Relaxed structures: ScNi2Al2

In ScNi2Al2, one Sc atom in 8 was replaced by Lu or Ta. All runs used one cell of 40 atoms, in which the atoms and the lattice relaxed.

ScNi2Al2 (P4/nmm), relaxed in PBEsol:
{"group": "P4/nmm", "origin": 2, "cell": {"a": 3.778, "c": 10.396}, "sites": [["Al", "2b", 0.25, 0.75, 0.5], ["Al", "2c", 0.25, 0.25, 0.8665], ["Ni", "2a", 0.25, 0.75, 0], ["Ni", "2c", 0.25, 0.25, 0.644], ["Sc", "2c", 0.25, 0.25, 0.2604]]}

Lu substituting for Sc in ScNi2Al2 (P4/nmm), 1 in 8, relaxed in r2SCAN:
{"group": "I4mm", "cell": {"a": 7.635, "c": 20.68}, "sites": [["Al", "2a", 0, 0, 0.4324], ["Al", "2a", 0, 0, 0.9351], ["Al", "4b", 0, 0.5, 0.4336], ["Al", "8c", 0.2463, 0.2463, 0.5658], ["Al", "8d", 0, 0.2499, 0.751], ["Al", "8d", 0, 0.251, 0.2499], ["Lu", "2a", 0, 0, 0.1275], ["Ni", "2a", 0, 0, 0.3204], ["Ni", "2a", 0, 0, 0.8225], ["Ni", "4b", 0, 0.5, 0.3217], ["Ni", "8c", 0.2475, 0.2475, 0.6786], ["Ni", "8d", 0, 0.2492, 0.4986], ["Ni", "8d", 0, 0.2512, 0.0008], ["Sc", "2a", 0, 0, 0.6314], ["Sc", "4b", 0, 0.5, 0.1301], ["Sc", "8c", 0.2499, 0.2499, 0.8703]]}

Lu substituting for Sc in ScNi2Al2 (P4/nmm), 1 in 8, relaxed in PBEsol:
{"group": "I4mm", "cell": {"a": 7.579, "c": 20.762}, "sites": [["Al", "2a", 0, 0, 0.4317], ["Al", "2a", 0, 0, 0.9347], ["Al", "4b", 0, 0.5, 0.4331], ["Al", "8c", 0.2459, 0.2459, 0.5663], ["Al", "8d", 0, 0.2499, 0.7511], ["Al", "8d", 0, 0.251, 0.2498], ["Lu", "2a", 0, 0, 0.1275], ["Ni", "2a", 0, 0, 0.3206], ["Ni", "2a", 0, 0, 0.8229], ["Ni", "4b", 0, 0.5, 0.322], ["Ni", "8c", 0.2474, 0.2474, 0.6783], ["Ni", "8d", 0, 0.2491, 0.4985], ["Ni", "8d", 0, 0.2513, 0.0009], ["Sc", "2a", 0, 0, 0.6317], ["Sc", "4b", 0, 0.5, 0.1303], ["Sc", "8c", 0.2499, 0.2499, 0.8702]]}

Ta substituting for Sc in ScNi2Al2 (P4/nmm), 1 in 8, relaxed in r2SCAN:
{"group": "I4mm", "cell": {"a": 7.581, "c": 20.653}, "sites": [["Al", "2a", 0, 0, 0.4364], ["Al", "2a", 0, 0, 0.9315], ["Al", "4b", 0, 0.5, 0.4337], ["Al", "8c", 0.2429, 0.2429, 0.0673], ["Al", "8d", 0, 0.2478, 0.251], ["Al", "8d", 0, 0.2494, 0.7469], ["Ni", "2a", 0, 0, 0.3241], ["Ni", "2a", 0, 0, 0.8199], ["Ni", "4b", 0, 0.5, 0.3207], ["Ni", "8c", 0.2417, 0.2417, 0.1779], ["Ni", "8d", 0, 0.2477, 0.9986], ["Ni", "8d", 0, 0.252, 0.5026], ["Sc", "2a", 0, 0, 0.6282], ["Sc", "4b", 0, 0.5, 0.1291], ["Sc", "8c", 0.2487, 0.2487, 0.8699], ["Ta", "2a", 0, 0, 0.136]]}

Ta substituting for Sc in ScNi2Al2 (P4/nmm), 1 in 8, relaxed in PBEsol:
{"group": "I4mm", "cell": {"a": 7.49, "c": 20.939}, "sites": [["Al", "2a", 0, 0, 0.4367], ["Al", "2a", 0, 0, 0.9305], ["Al", "4b", 0, 0.5, 0.433], ["Al", "8c", 0.2423, 0.2423, 0.0677], ["Al", "8d", 0, 0.2473, 0.2515], ["Al", "8d", 0, 0.2499, 0.7467], ["Ni", "2a", 0, 0, 0.3261], ["Ni", "2a", 0, 0, 0.8203], ["Ni", "4b", 0, 0.5, 0.3217], ["Ni", "8c", 0.2406, 0.2406, 0.1769], ["Ni", "8d", 0, 0.2477, 0.9982], ["Ni", "8d", 0, 0.253, 0.503], ["Sc", "2a", 0, 0, 0.628], ["Sc", "4b", 0, 0.5, 0.1297], ["Sc", "8c", 0.2491, 0.2491, 0.8695], ["Ta", "2a", 0, 0, 0.1359]]}
